Relaxed structures from a DFT study of interstitial O in amorphous InGaZnO4 of low density (5.24 g/cm³)

They can include metastable forms and reference structures, such as a clean host or a free molecule. Learned potentials proposed many of the starting structures, and made any amorphous part.

A periodic cell (Ga24In24O97Zn24, charge -1, net moment 1 μB), relaxed in HSE06:
169
Lattice="13.4749 0 0 0 13.4749 0 0 0 13.4749" pbc="T T T"
O 8.422 3.672 0.091
O 2.674 5.456 0.107
In 7.173 5.451 0.129
O 9.43 12.264 0.157
Zn 11.92 6.061 0.417
O 5.499 7.197 0.373
O 11.002 1.357 0.492
O 1.511 8.831 0.472
O 2.901 12.746 0.627
O 11.573 4.195 0.843
Zn 10.473 8.92 0.882
O 13.45 13.405 0.896
In 1.372 6.833 1.006
O 3.089 1.452 1.096
O 10.611 7.072 1.336
O 8.725 9.569 1.331
Zn 0.293 10.007 1.298
In 9.817 2.862 1.553
Ga 1.464 12.782 1.768
O 1.466 3.809 1.934
Zn 8.864 12.906 1.885
O 7.582 5.98 2.036
O 12.053 9.508 1.966
Zn 12.064 0.723 2.074
O 13.16 6.321 2.196
Zn 5.141 6.816 2.2
O 8.786 1.22 2.328
O 7.236 11.788 2.34
In 12.994 4.146 2.508
Zn 9.441 5.971 2.453
O 2.838 6.691 2.516
O 1.155 11.161 2.525
O 5.173 4.894 2.582
Ga 3.419 1.063 2.883
Ga 8.351 10.382 2.887
O 11.789 2.428 2.954
In 3.197 4.476 2.97
O 9.376 4.041 3.203
In 11.794 7.628 3.266
O 1.933 0.091 3.356
In 7.084 4.59 3.524
In 11.736 10.906 3.542
O 9.674 11.64 3.451
O 4.97 0.3 3.566
O 12.327 12.89 3.568
Ga 6.185 12.437 3.668
O 3.521 2.611 3.84
O 4.925 7.618 3.985
Zn 8.183 1.561 4.091
O 10.239 6.571 4.055
Ga 3.13 7.202 4.25
O 6.779 2.785 4.313
O 10.874 9.248 4.315
O 7.991 9.283 4.327
O 5.516 10.889 4.409
In 1.338 11.839 4.51
O 12.999 4.291 4.577
Zn 5.124 2.054 4.738
In 10.916 3.283 4.718
O 2.86 5.449 4.862
O 13.389 10.325 4.86
O 7.456 13.178 4.978
In 6.146 8.784 5.111
O 7.728 5.672 5.206
O 12.885 7.303 5.176
O 9.61 1.817 5.34
O 2.206 8.374 5.264
Zn 9.21 12.175 5.335
In 12.279 0.207 5.465
Ga 9.504 9.179 5.479
Ga 0.413 8.758 5.631
Ga 9.486 6.108 5.701
Ga 12.552 5.615 5.824
Ga 4.584 11.178 5.937
O 2.881 11.725 5.908
O 10.842 4.911 6.076
O 0.581 12.973 6.12
O 12.209 2.089 6.165
Zn 0.344 3.122 6.241
Ga 3.145 4.609 6.434
O 9.737 7.755 6.54
O 4.647 9.444 6.519
O 10.695 12.845 6.519
Ga 6.715 0.133 6.65
O 5.421 1.425 6.598
O 4.971 4.385 6.624
O 9.239 10.631 6.556
O 2.281 2.976 6.724
O 6.801 7.8 6.916
In 6.73 5.589 7.031
O 0.057 4.848 7.149
Zn 2.848 8.754 7.093
O 5.753 12.089 7.051
In 9.937 1.241 7.248
O 0.897 9.098 7.408
Ga 5.588 2.921 7.647
In 2.01 12.68 7.56
O 8.076 0.419 7.822
O 7.277 3.51 7.785
O 8.763 5.724 7.808
O 2.626 5.624 7.902
Zn 8.635 7.661 8.093
Zn 5.595 8.65 8.146
Zn 10.181 11.291 8.096
Ga 2.634 2.438 8.49
O 10.168 2.909 8.541
Ga 8.782 4.118 8.675
Ga 0.989 5.063 8.701
O 3.718 8.261 8.739
O 3.591 11.682 8.79
Ga 5.404 11.751 8.841
O 2.354 0.701 8.903
O 4.376 2.859 9.036
O 6.027 6.052 8.993
In 0.119 9.969 9.008
O 10.341 0.264 9.226
O 0.773 11.929 9.199
In 4.024 6.289 9.282
O 6.096 10.105 9.299
O 1.392 3.404 9.43
O 11.729 10.877 9.358
O 8.886 11.458 9.616
Zn 12.395 12.883 9.604
Ga 8.374 13.241 9.59
O 0.14 6.268 9.697
O 8.691 8.565 9.721
O 12.737 1.309 9.75
Ga 11.037 1.927 9.845
O 6.473 12.877 9.78
Ga 7.748 10.108 10.09
O 8.354 4.354 10.427
Zn 3.668 9.064 10.548
In 2.58 12.444 10.461
Zn 7.005 5.785 10.64
Zn 0.71 2.104 10.743
O 3.427 5.154 10.83
O 13.418 9.023 10.891
In 4.619 3.466 11.117
Zn 5.814 0.481 11.159
Ga 0.551 7.061 11.204
O 4.996 7.833 11.169
O 8.446 0.632 11.271
O 2.62 10.491 11.264
O 6.217 2.252 11.496
O 10.518 2.353 11.544
O 2.223 7.786 11.545
In 11.832 10.418 11.507
Zn 9.124 8.143 11.566
O 4.117 13.291 11.62
In 8.232 2.76 11.718
O 11.882 12.611 11.685
O 1.376 0.156 11.806
O 7.491 9.817 11.922
O 3.069 2.455 12.107
O 5.795 4.984 12.116
O 7.868 6.847 12.123
Ga 1.446 9.476 12.22
In 10.173 0.244 12.409
O 0.224 2.929 12.405
In 4.069 6.425 12.426
O 10.409 9.309 12.401
Zn 6.39 8.284 12.457
Ga 0.005 12.758 12.674
Ga 3.054 0.698 12.82
O 13.401 6.555 12.827
O 0.092 10.877 12.813
Zn 11.897 2.868 12.91
Zn 8.527 10.685 13.234
In 1.879 3.569 13.384

A periodic cell (Ga24In24O97Zn24, charge -2), relaxed in r2SCAN:
169
Lattice="13.4749 0 0 0 13.4749 0 0 0 13.4749" pbc="T T T"
O 2.012 13.036 0.009
O 8.362 3.688 0.123
O 2.754 5.484 0.196
In 7.1 5.451 0.171
O 9.464 12.236 0.212
Zn 11.979 6.072 0.403
O 5.497 7.25 0.39
O 10.872 1.41 0.477
O 1.434 8.853 0.472
O 11.574 4.212 0.819
Zn 10.486 8.937 0.887
O 13.112 13.299 0.931
In 1.409 6.879 1.048
O 4.185 1.123 1.164
O 10.646 7.074 1.292
Zn 0.249 10.112 1.252
O 8.731 9.553 1.361
In 9.766 2.894 1.575
Ga 1.3 12.915 1.68
O 1.454 3.72 1.776
Zn 8.88 12.916 1.908
O 12.049 9.528 1.981
Zn 11.881 0.719 2.106
O 7.567 6.06 2.062
O 13.179 6.324 2.184
Zn 5.206 6.818 2.22
O 8.811 1.21 2.417
Zn 9.435 6.027 2.419
O 1.195 11.251 2.434
O 7.258 11.793 2.381
In 13.014 4.112 2.468
O 5.222 4.865 2.466
O 2.902 6.702 2.511
In 3.224 4.417 2.806
Ga 3.651 0.996 2.861
O 11.715 2.454 2.936
Ga 8.382 10.381 2.919
O 2.013 0.18 3.182
O 9.335 4.105 3.211
In 11.821 7.66 3.264
In 7.099 4.582 3.521
O 9.697 11.644 3.496
In 11.775 10.946 3.569
O 12.348 12.937 3.63
O 3.556 2.594 3.783
Ga 6.236 12.399 3.754
O 4.944 0.173 3.933
O 10.195 6.672 4.023
O 5.002 7.516 4.039
Zn 8.136 1.54 4.151
Ga 3.187 7.13 4.266
O 6.745 2.783 4.355
O 8.068 9.267 4.362
O 10.987 9.284 4.426
O 5.593 10.791 4.423
In 1.396 11.939 4.415
O 13.054 4.288 4.537
In 10.922 3.279 4.738
O 2.885 5.361 4.784
O 0.022 10.363 4.814
Zn 5.067 2.122 4.854
O 7.498 13.156 5.042
O 12.948 7.307 5.125
In 6.217 8.729 5.146
O 7.731 5.7 5.205
O 2.267 8.329 5.253
O 9.572 1.852 5.374
Zn 9.233 12.159 5.393
Ga 9.569 9.205 5.535
In 12.305 0.204 5.566
Ga 0.477 8.776 5.578
Ga 9.497 6.141 5.677
Ga 12.611 5.62 5.777
Ga 4.593 11.098 5.908
O 2.877 11.604 5.864
O 10.878 4.964 6.023
O 0.714 13.1 6.042
O 12.232 2.137 6.122
Zn 0.387 3.104 6.202
Ga 3.168 4.577 6.385
O 4.671 9.378 6.543
O 4.991 4.342 6.606
O 9.77 7.755 6.575
O 9.257 10.637 6.634
O 10.693 12.855 6.586
Ga 6.634 0.118 6.659
O 5.355 1.428 6.676
O 2.302 2.949 6.692
In 6.735 5.572 7.04
O 6.842 7.782 6.975
O 0.084 4.84 7.118
Zn 2.864 8.699 7.099
O 5.706 12.051 7.052
In 9.819 1.228 7.282
O 0.914 9.018 7.378
In 2.054 12.582 7.535
Ga 5.585 2.92 7.724
O 7.279 3.497 7.803
O 8.764 5.726 7.822
O 7.962 0.414 7.852
O 2.653 5.61 7.852
Zn 8.656 7.66 8.123
Zn 5.595 8.594 8.189
Zn 10.222 11.32 8.185
Ga 2.637 2.405 8.46
O 10.147 2.95 8.5
Ga 8.768 4.133 8.711
Ga 1.016 5.056 8.668
O 2.396 0.661 8.838
O 3.7 8.244 8.771
O 3.576 11.636 8.853
Ga 5.384 11.71 8.851
O 5.995 6.012 9.013
In 0.056 9.84 8.979
O 4.34 2.904 9.081
O 0.775 11.794 9.06
O 10.147 0.306 9.264
In 3.986 6.257 9.313
O 6.084 10.068 9.323
O 1.411 3.396 9.412
O 11.677 10.677 9.368
O 12.649 1.408 9.454
Ga 8.315 13.232 9.633
O 0.242 6.32 9.659
O 8.869 11.448 9.67
Ga 10.959 1.911 9.801
O 8.654 8.52 9.771
O 6.427 12.834 9.818
Zn 12.863 13.006 9.806
Ga 7.741 10.088 10.118
O 8.338 4.372 10.463
Zn 3.699 9.118 10.55
In 2.592 12.512 10.521
Zn 0.595 2.071 10.609
Zn 6.987 5.802 10.661
O 3.313 5.158 10.889
O 13.446 8.96 10.935
O 0.882 0.105 11.177
Zn 5.854 0.481 11.201
In 4.54 3.465 11.196
Ga 0.619 7.062 11.211
O 5.032 7.863 11.153
O 2.655 10.527 11.303
O 8.323 0.585 11.371
O 6.181 2.282 11.479
O 10.458 2.336 11.509
In 11.807 10.469 11.496
O 2.283 7.805 11.599
Zn 9.127 8.125 11.617
O 11.861 12.626 11.648
In 8.207 2.748 11.745
O 4.115 13.373 11.679
O 7.483 9.831 11.959
O 5.74 5.02 12.114
O 0.09 2.955 12.241
O 7.855 6.839 12.153
Ga 1.434 9.523 12.217
O 3.024 2.478 12.298
In 10.161 0.202 12.384
In 4.054 6.498 12.433
O 10.4 9.313 12.419
Zn 6.406 8.3 12.476
Ga 0.146 12.813 12.69
O 0.066 6.322 12.802
O 0.079 10.89 12.78
Zn 11.808 2.861 12.893
Ga 3.358 0.795 13.095
In 1.669 3.84 13.127
Zn 8.56 10.674 13.247

A periodic cell (Ga24In24O97Zn24, charge -2), relaxed in HSE06:
169
Lattice="13.4749 0 0 0 13.4749 0 0 0 13.4749" pbc="T T T"
O 2.02 13.025 0.028
O 8.39 3.684 0.103
In 7.156 5.447 0.13
O 2.661 5.513 0.122
O 9.411 12.265 0.184
Zn 11.928 6.08 0.405
O 5.488 7.231 0.379
O 10.885 1.417 0.469
O 1.477 8.862 0.473
O 11.584 4.212 0.812
Zn 10.488 8.952 0.878
O 13.128 13.305 0.933
In 1.363 6.888 1.029
O 4.22 1.033 1.197
O 10.605 7.09 1.307
Zn 0.268 10.092 1.258
O 8.729 9.571 1.356
In 9.783 2.897 1.571
Ga 1.301 12.901 1.693
O 1.467 3.716 1.818
Zn 8.847 12.921 1.894
O 7.517 6.034 2.045
O 12.055 9.528 1.984
Zn 11.888 0.729 2.108
O 13.143 6.326 2.177
Zn 5.307 6.788 2.223
O 8.862 1.211 2.426
Zn 9.393 6.044 2.43
O 7.244 11.796 2.392
In 13.016 4.134 2.462
O 2.806 6.638 2.524
O 1.186 11.246 2.452
O 5.193 4.865 2.561
Ga 3.648 0.974 2.883
O 11.722 2.482 2.929
In 3.205 4.425 2.894
Ga 8.376 10.385 2.916
O 2.013 0.158 3.194
O 9.323 4.115 3.18
In 11.792 7.656 3.26
In 7.098 4.555 3.526
O 9.694 11.632 3.483
In 11.776 10.941 3.562
O 12.317 12.932 3.632
O 3.548 2.575 3.79
Ga 6.233 12.399 3.768
O 4.933 0.156 3.963
O 10.152 6.706 4.023
O 4.974 7.583 3.981
Zn 8.167 1.544 4.152
Ga 3.176 7.149 4.231
O 6.739 2.75 4.31
O 8.048 9.275 4.357
O 10.98 9.287 4.408
O 5.588 10.8 4.439
In 1.403 11.92 4.427
O 13.075 4.309 4.524
In 10.951 3.276 4.739
O 2.917 5.394 4.835
O 0.014 10.365 4.816
Zn 5.072 2.102 4.852
O 7.5 13.158 5.047
O 12.931 7.316 5.113
In 6.193 8.742 5.13
O 7.73 5.658 5.211
O 2.253 8.325 5.244
O 9.563 1.92 5.403
Zn 9.244 12.153 5.378
Ga 9.563 9.192 5.511
In 12.318 0.198 5.561
Ga 0.467 8.775 5.569
Ga 9.49 6.134 5.67
Ga 12.623 5.628 5.769
Ga 4.586 11.108 5.919
O 2.876 11.619 5.879
O 10.89 4.974 5.984
O 0.707 13.072 6.042
O 12.276 2.133 6.069
Zn 0.413 3.128 6.177
Ga 3.178 4.607 6.431
O 4.658 9.383 6.53
O 4.995 4.362 6.65
O 9.756 7.751 6.56
O 9.287 10.629 6.611
O 10.687 12.89 6.552
Ga 6.635 0.119 6.659
O 5.375 1.442 6.682
O 2.321 2.974 6.711
O 6.822 7.776 6.939
In 6.743 5.573 7.046
O 0.099 4.856 7.11
Zn 2.85 8.684 7.093
O 5.696 12.064 7.057
In 9.8 1.224 7.276
O 0.893 9.011 7.372
In 2.049 12.597 7.54
Ga 5.586 2.924 7.737
O 7.273 3.51 7.826
O 8.771 5.721 7.817
O 7.956 0.417 7.854
O 2.653 5.619 7.9
Zn 8.654 7.656 8.109
Zn 5.591 8.605 8.166
Zn 10.208 11.278 8.188
Ga 2.643 2.41 8.472
O 10.148 2.943 8.489
Ga 8.778 4.131 8.704
Ga 1.005 5.057 8.68
O 2.384 0.668 8.834
O 3.706 8.234 8.759
O 3.58 11.67 8.86
Ga 5.386 11.722 8.857
O 6.013 6.041 9.008
In 0.043 9.859 8.954
O 0.766 11.797 9.043
O 4.351 2.877 9.1
O 10.148 0.312 9.242
In 4.012 6.266 9.329
O 6.087 10.077 9.302
O 1.416 3.399 9.417
O 11.667 10.652 9.364
O 12.649 1.417 9.479
Ga 8.323 13.235 9.629
O 0.193 6.274 9.692
O 8.653 8.534 9.749
O 8.856 11.449 9.656
Ga 10.955 1.908 9.791
O 6.438 12.833 9.825
Zn 12.888 13.022 9.825
Ga 7.732 10.092 10.108
O 8.351 4.355 10.458
Zn 3.666 9.09 10.547
In 2.6 12.507 10.528
Zn 0.587 2.09 10.623
Zn 6.996 5.783 10.654
O 3.38 5.138 10.884
O 13.447 8.994 10.9
O 0.898 0.089 11.192
Zn 5.863 0.465 11.219
In 4.572 3.448 11.209
Ga 0.575 7.089 11.203
O 5.002 7.839 11.16
O 2.654 10.528 11.299
O 8.361 0.595 11.358
O 6.204 2.267 11.487
O 10.476 2.334 11.5
In 11.823 10.461 11.486
O 2.253 7.806 11.568
Zn 9.134 8.144 11.589
In 8.225 2.739 11.737
O 11.866 12.612 11.655
O 4.125 13.347 11.689
O 7.479 9.82 11.944
O 5.767 5.004 12.127
O 7.87 6.844 12.138
Ga 1.439 9.52 12.214
O 0.134 2.948 12.281
In 10.18 0.205 12.388
O 3.099 2.458 12.363
In 4.054 6.472 12.443
O 10.41 9.326 12.408
Zn 6.392 8.285 12.46
Ga 0.16 12.795 12.7
O 13.445 6.48 12.81
O 0.079 10.878 12.782
Zn 11.825 2.87 12.882
Ga 3.396 0.747 13.124
In 1.727 3.756 13.199
Zn 8.534 10.68 13.246
